Relaxed structures from a DFT study of NH2 adsorbed on Ir(211) precovered with 9.1 NH per nm²

They can include metastable forms and reference structures, such as a clean host or a free molecule. Learned potentials proposed many of the starting structures, and made any amorphous part.

A slab (H12Ir72N11), relaxed in rev-vdW-DF2 with the first 36 atoms held:
95
Lattice="10.5678 0 0 -2.1136 10.3543 0 0 0 25" pbc="T T F"
Ir 9.511 0.863 6
Ir 7.397 2.589 6
Ir 5.284 4.314 6
Ir 3.17 6.04 6
Ir 1.057 7.766 6
Ir -1.057 9.492 6
Ir 3.523 0 6.788
Ir 1.409 1.726 6.788
Ir -0.705 3.451 6.788
Ir 7.75 5.177 6.788
Ir 5.636 6.903 6.788
Ir 3.523 8.629 6.788
Ir 5.988 0.863 7.575
Ir 3.875 2.589 7.575
Ir 1.761 4.314 7.575
Ir -0.352 6.04 7.575
Ir 8.102 7.766 7.575
Ir 5.988 9.492 7.575
Ir 0 0 8.363
Ir 8.454 1.726 8.363
Ir 6.341 3.451 8.363
Ir 4.227 5.177 8.363
Ir 2.114 6.903 8.363
Ir 0 8.629 8.363
Ir 2.466 0.863 9.151
Ir 0.352 2.589 9.151
Ir 8.806 4.314 9.151
Ir 6.693 6.04 9.151
Ir 4.579 7.766 9.151
Ir 2.466 9.492 9.151
Ir 7.045 0 9.938
Ir 4.932 1.726 9.938
Ir 2.818 3.451 9.938
Ir 0.705 5.177 9.938
Ir -1.409 6.903 9.938
Ir 7.045 8.629 9.938
Ir 9.509 0.847 10.696
Ir 7.381 2.588 10.702
Ir 5.276 4.304 10.721
Ir 3.164 6.038 10.704
Ir 1.051 7.758 10.703
Ir -1.068 9.488 10.698
Ir 7.762 5.187 11.438
Ir 1.411 1.715 11.463
Ir 9.853 3.429 11.475
Ir 5.631 6.903 11.464
Ir 3.509 8.629 11.482
Ir 1.388 10.352 11.506
Ir 5.987 0.868 12.273
Ir 3.877 2.598 12.337
Ir 1.765 4.322 12.286
Ir -0.338 6.022 12.32
Ir 8.094 7.749 12.294
Ir 5.963 9.48 12.322
Ir 8.444 1.712 13.033
Ir -0.04 8.597 13.034
Ir 6.329 3.392 13.146
Ir 4.199 5.146 13.109
Ir 2.074 6.885 13.113
Ir 8.412 10.319 13.111
Ir 0.327 2.614 13.777
Ir 8.81 4.266 13.801
Ir 2.375 0.811 13.944
Ir 6.738 6.041 13.868
Ir 2.434 9.528 13.878
Ir 4.574 7.827 13.983
Ir 7.272 0.084 14.734
Ir 2.776 3.479 14.681
Ir 0.696 5.1 14.693
Ir -1.365 7.001 14.709
Ir 7.114 8.623 14.716
N 0.542 0.921 14.8
Ir 4.933 1.771 14.767
N 7.094 4.261 14.794
N 4.947 6.029 14.755
N 2.73 7.787 14.787
N 3.686 0.244 15.357
H 0.022 0.611 15.653
H 6.755 4.033 15.738
H 4.752 5.597 15.672
H 2.392 7.51 15.72
N 4.321 3.31 15.934
N 0.119 6.532 15.899
N 6.385 1.229 15.963
N 6.714 10.143 15.967
N 8.075 7.691 16.172
N 1.538 4.025 16.256
H 1.355 10.242 16.297
H 0.935 3.28 16.614
H 6.807 1.789 16.714
H 4.015 2.983 16.869
H -0.083 6.317 16.887
H 8.53 8.296 16.877
H 6.387 9.803 16.888
H 1.956 4.549 17.032

A slab (H12Ir72N11), relaxed in rev-vdW-DF2 with the first 36 atoms held:
95
Lattice="10.5678 0 0 -2.1136 10.3543 0 0 0 25" pbc="T T F"
Ir 9.511 0.863 6
Ir 7.397 2.589 6
Ir 5.284 4.314 6
Ir 3.17 6.04 6
Ir 1.057 7.766 6
Ir -1.057 9.492 6
Ir 3.523 0 6.788
Ir 1.409 1.726 6.788
Ir -0.705 3.451 6.788
Ir 7.75 5.177 6.788
Ir 5.636 6.903 6.788
Ir 3.523 8.629 6.788
Ir 5.988 0.863 7.575
Ir 3.875 2.589 7.575
Ir 1.761 4.314 7.575
Ir -0.352 6.04 7.575
Ir 8.102 7.766 7.575
Ir 5.988 9.492 7.575
Ir 0 0 8.363
Ir 8.454 1.726 8.363
Ir 6.341 3.451 8.363
Ir 4.227 5.177 8.363
Ir 2.114 6.903 8.363
Ir 0 8.629 8.363
Ir 2.466 0.863 9.151
Ir 0.352 2.589 9.151
Ir 8.806 4.314 9.151
Ir 6.693 6.04 9.151
Ir 4.579 7.766 9.151
Ir 2.466 9.492 9.151
Ir 7.045 0 9.938
Ir 4.932 1.726 9.938
Ir 2.818 3.451 9.938
Ir 0.705 5.177 9.938
Ir -1.409 6.903 9.938
Ir 7.045 8.629 9.938
Ir 9.506 0.853 10.703
Ir 7.39 2.587 10.719
Ir 5.277 4.304 10.71
Ir 3.157 6.031 10.699
Ir 1.058 7.757 10.703
Ir -1.071 9.49 10.695
Ir 7.755 5.189 11.444
Ir 1.415 1.718 11.476
Ir 9.858 3.449 11.465
Ir 5.608 6.899 11.482
Ir 3.508 8.625 11.467
Ir 1.406 10.331 11.5
Ir 5.996 0.868 12.287
Ir 3.894 2.59 12.304
Ir 1.747 4.301 12.304
Ir -0.365 6.031 12.308
Ir 8.094 7.761 12.274
Ir 5.975 9.502 12.323
Ir -0.028 8.592 13.028
Ir 8.415 1.701 13.115
Ir 4.212 5.168 13.051
Ir 2.095 6.872 13.132
Ir 8.428 10.294 13.111
Ir 6.288 3.423 13.151
Ir 6.669 6.073 13.775
Ir 4.59 7.728 13.829
Ir 2.446 0.813 13.892
Ir 0.39 2.612 13.868
Ir 2.459 9.468 13.902
Ir 8.776 4.367 13.974
Ir 2.84 3.6 14.712
Ir 0.741 5.208 14.715
Ir -1.323 6.999 14.703
Ir 7.057 8.576 14.705
Ir 5.034 10.34 14.706
N 0.673 0.832 14.77
Ir 4.94 1.731 14.752
N 9.169 2.586 14.76
N 6.918 4.398 14.8
N 2.844 7.71 14.807
N 3.68 0.208 15.348
H 0.303 0.568 15.696
H 9.007 2.181 15.692
H 6.535 4.166 15.729
H 2.471 7.423 15.723
N 4.343 3.237 15.922
N 0.204 6.686 15.94
N 6.593 10.096 15.922
N 8.112 7.722 16.124
N 6.231 1.057 16.218
N 1.712 4.282 16.175
H 1.271 10.225 16.275
H 6.815 1.758 16.683
H 5.75 0.505 16.936
H 4.078 2.988 16.89
H 2.167 4.878 16.888
H -0.082 6.367 16.88
H 8.528 8.296 16.875
H 6.312 9.774 16.865

A slab (H12Ir72N11), relaxed in rev-vdW-DF2 with the first 36 atoms held:
95
Lattice="10.5678 0 0 -2.1136 10.3543 0 0 0 25" pbc="T T F"
Ir 9.511 0.863 6
Ir 7.397 2.589 6
Ir 5.284 4.314 6
Ir 3.17 6.04 6
Ir 1.057 7.766 6
Ir -1.057 9.492 6
Ir 3.523 0 6.788
Ir 1.409 1.726 6.788
Ir -0.705 3.451 6.788
Ir 7.75 5.177 6.788
Ir 5.636 6.903 6.788
Ir 3.523 8.629 6.788
Ir 5.988 0.863 7.575
Ir 3.875 2.589 7.575
Ir 1.761 4.314 7.575
Ir -0.352 6.04 7.575
Ir 8.102 7.766 7.575
Ir 5.988 9.492 7.575
Ir 0 0 8.363
Ir 8.454 1.726 8.363
Ir 6.341 3.451 8.363
Ir 4.227 5.177 8.363
Ir 2.114 6.903 8.363
Ir 0 8.629 8.363
Ir 2.466 0.863 9.151
Ir 0.352 2.589 9.151
Ir 8.806 4.314 9.151
Ir 6.693 6.04 9.151
Ir 4.579 7.766 9.151
Ir 2.466 9.492 9.151
Ir 7.045 0 9.938
Ir 4.932 1.726 9.938
Ir 2.818 3.451 9.938
Ir 0.705 5.177 9.938
Ir -1.409 6.903 9.938
Ir 7.045 8.629 9.938
Ir 9.507 0.864 10.706
Ir 7.4 2.584 10.696
Ir 5.278 4.311 10.69
Ir 3.166 6.033 10.689
Ir 1.041 7.757 10.7
Ir -1.057 9.485 10.718
Ir 3.53 0.011 11.444
Ir 1.422 1.717 11.475
Ir 9.855 3.463 11.473
Ir 7.742 5.18 11.498
Ir 5.636 6.898 11.476
Ir 3.541 8.587 11.513
Ir 5.986 0.852 12.282
Ir 3.903 2.586 12.278
Ir 1.731 4.292 12.321
Ir -0.352 6.04 12.29
Ir 8.105 7.766 12.305
Ir 5.995 9.528 12.258
Ir 6.323 3.433 13.034
Ir 2.101 6.894 13.03
Ir 8.409 1.704 13.139
Ir 4.185 5.137 13.073
Ir -0.026 8.569 13.134
Ir 8.413 10.308 13.097
Ir 2.45 9.449 13.796
Ir 8.791 4.343 13.893
Ir 6.635 5.975 13.92
Ir 4.521 7.758 13.921
Ir 0.33 2.639 13.971
Ir 2.485 0.834 14.071
Ir 5.005 1.777 14.619
Ir 2.807 3.476 14.614
Ir 7.005 8.626 14.627
Ir 4.897 10.332 14.623
N 0.613 0.812 14.77
N 9.084 2.603 14.811
Ir 0.945 5.298 14.752
N 4.806 5.967 14.767
Ir -1.415 6.976 14.802
N 0.741 9.332 14.811
N 7.929 5.437 15.362
N 5.263 8.647 15.632
H 0.361 0.379 15.675
N 3.315 1.854 15.669
H 4.344 5.669 15.652
H 0.429 9.029 15.743
H 8.924 2.296 15.777
N 2.471 4.867 16.025
N 0.056 6.451 15.967
N 8.446 8.469 16.012
N 6.379 1.311 16.102
H 6.987 2.096 16.349
H 7.691 5.102 16.306
H 5.016 8.384 16.596
H 3.135 1.629 16.657
H 2.094 4.459 16.899
H 0.347 6.825 16.877
H 8.087 8.083 16.904
H 6.009 0.893 16.96

A slab (H12Ir72N11), relaxed in rev-vdW-DF2 with the first 36 atoms held:
95
Lattice="10.5678 0 0 -2.1136 10.3543 0 0 0 25" pbc="T T F"
Ir 9.511 0.863 6
Ir 7.397 2.589 6
Ir 5.284 4.314 6
Ir 3.17 6.04 6
Ir 1.057 7.766 6
Ir -1.057 9.492 6
Ir 3.523 0 6.788
Ir 1.409 1.726 6.788
Ir -0.705 3.451 6.788
Ir 7.75 5.177 6.788
Ir 5.636 6.903 6.788
Ir 3.523 8.629 6.788
Ir 5.988 0.863 7.575
Ir 3.875 2.589 7.575
Ir 1.761 4.314 7.575
Ir -0.352 6.04 7.575
Ir 8.102 7.766 7.575
Ir 5.988 9.492 7.575
Ir 0 0 8.363
Ir 8.454 1.726 8.363
Ir 6.341 3.451 8.363
Ir 4.227 5.177 8.363
Ir 2.114 6.903 8.363
Ir 0 8.629 8.363
Ir 2.466 0.863 9.151
Ir 0.352 2.589 9.151
Ir 8.806 4.314 9.151
Ir 6.693 6.04 9.151
Ir 4.579 7.766 9.151
Ir 2.466 9.492 9.151
Ir 7.045 0 9.938
Ir 4.932 1.726 9.938
Ir 2.818 3.451 9.938
Ir 0.705 5.177 9.938
Ir -1.409 6.903 9.938
Ir 7.045 8.629 9.938
Ir 9.51 0.861 10.704
Ir 7.389 2.585 10.715
Ir 5.279 4.301 10.71
Ir 3.161 6.032 10.692
Ir 1.055 7.756 10.688
Ir -1.063 9.491 10.693
Ir 7.755 5.194 11.433
Ir 1.415 1.72 11.48
Ir -0.704 3.457 11.462
Ir 5.589 6.915 11.526
Ir 3.513 8.618 11.48
Ir 1.406 10.345 11.491
Ir 5.998 0.867 12.29
Ir 3.874 2.603 12.324
Ir 1.748 4.291 12.31
Ir -0.374 6.021 12.344
Ir 8.092 7.756 12.287
Ir 6.016 9.511 12.252
Ir 4.21 5.17 13.04
Ir -0.016 8.606 13.009
Ir 8.41 1.688 13.11
Ir 2.083 6.857 13.073
Ir 8.42 10.285 13.126
Ir 6.299 3.42 13.152
Ir 6.679 6.012 13.777
Ir 2.481 0.834 13.899
Ir 0.368 2.579 13.908
Ir 2.42 9.483 13.884
Ir 8.793 4.377 13.988
Ir 4.578 7.682 13.972
Ir 7.023 8.546 14.64
Ir 4.965 10.294 14.629
Ir 2.814 3.563 14.7
Ir 0.708 5.2 14.706
Ir -1.199 7.062 14.739
N 0.708 0.782 14.786
Ir 5.046 1.701 14.789
N 9.117 2.577 14.768
N 6.95 4.348 14.821
N 2.72 7.707 14.754
N 3.732 0.225 15.372
H 0.467 0.438 15.725
H 8.746 2.244 15.674
H 2.299 7.432 15.66
N 5.304 8.605 15.668
H 6.677 4.01 15.753
N 4.265 3.127 15.881
N 6.615 1.297 16.029
N 0.291 6.66 16.007
N 8.382 8.187 15.979
N 1.63 4.195 16.274
H 1.333 10.21 16.29
H 5.098 8.332 16.638
H 1.071 3.455 16.707
H 6.302 0.85 16.91
H 4.174 3.083 16.906
H -0.041 6.275 16.91
H 2.062 4.782 16.995
H 8.252 8.012 16.983

A slab (H10Ir72N10), relaxed in rev-vdW-DF2 with the first 36 atoms held:
92
Lattice="10.5678 0 0 -2.1136 10.3543 0 0 0 25" pbc="T T F"
Ir 9.511 0.863 6
Ir 7.397 2.589 6
Ir 5.284 4.314 6
Ir 3.17 6.04 6
Ir 1.057 7.766 6
Ir -1.057 9.492 6
Ir 3.523 0 6.788
Ir 1.409 1.726 6.788
Ir -0.705 3.451 6.788
Ir 7.75 5.177 6.788
Ir 5.636 6.903 6.788
Ir 3.523 8.629 6.788
Ir 5.988 0.863 7.575
Ir 3.875 2.589 7.575
Ir 1.761 4.314 7.575
Ir -0.352 6.04 7.575
Ir 8.102 7.766 7.575
Ir 5.988 9.492 7.575
Ir 0 0 8.363
Ir 8.454 1.726 8.363
Ir 6.341 3.451 8.363
Ir 4.227 5.177 8.363
Ir 2.114 6.903 8.363
Ir 0 8.629 8.363
Ir 2.466 0.863 9.151
Ir 0.352 2.589 9.151
Ir 8.806 4.314 9.151
Ir 6.693 6.04 9.151
Ir 4.579 7.766 9.151
Ir 2.466 9.492 9.151
Ir 7.045 0 9.938
Ir 4.932 1.726 9.938
Ir 2.818 3.451 9.938
Ir 0.705 5.177 9.938
Ir -1.409 6.903 9.938
Ir 7.045 8.629 9.938
Ir 9.509 0.848 10.701
Ir 7.382 2.587 10.705
Ir 5.276 4.307 10.726
Ir 3.164 6.04 10.697
Ir 1.052 7.759 10.707
Ir -1.067 9.49 10.701
Ir 7.757 5.187 11.442
Ir 1.409 1.712 11.47
Ir 9.858 3.423 11.48
Ir 5.629 6.898 11.47
Ir 3.508 8.627 11.482
Ir 1.388 10.349 11.512
Ir 5.989 0.86 12.284
Ir 3.891 2.581 12.291
Ir 1.776 4.334 12.252
Ir -0.353 6.038 12.271
Ir 8.091 7.751 12.301
Ir 5.965 9.478 12.329
Ir 8.448 1.714 13.028
Ir -0.041 8.595 13.047
Ir 4.185 5.129 13.129
Ir 2.071 6.876 13.129
Ir 8.41 10.327 13.113
Ir 6.317 3.383 13.162
Ir 0.352 2.664 13.825
Ir 8.812 4.271 13.809
Ir 2.384 0.831 13.942
Ir 6.73 6.04 13.876
Ir 2.428 9.512 13.886
Ir 4.581 7.833 13.984
Ir 2.726 3.51 14.642
Ir 0.704 5.087 14.625
Ir 7.284 0.086 14.742
Ir -1.356 6.982 14.71
Ir 7.127 8.622 14.724
N 0.543 0.934 14.788
Ir 4.925 1.749 14.783
N 7.1 4.259 14.799
N 4.941 6.039 14.766
N 2.746 7.777 14.801
N 3.675 0.231 15.358
H 0.052 0.654 15.664
H 4.726 5.677 15.704
H 2.456 7.486 15.743
H 6.829 4.022 15.76
N 0.035 6.311 15.927
N 6.412 1.259 15.952
N 4.08 3.164 15.954
N 6.716 10.127 15.98
N 8.081 7.682 16.177
H 1.335 10.247 16.303
H 6.798 1.752 16.766
H 3.861 2.949 16.937
H -0.091 6.192 16.939
H 8.539 8.28 16.886
H 6.397 9.789 16.904
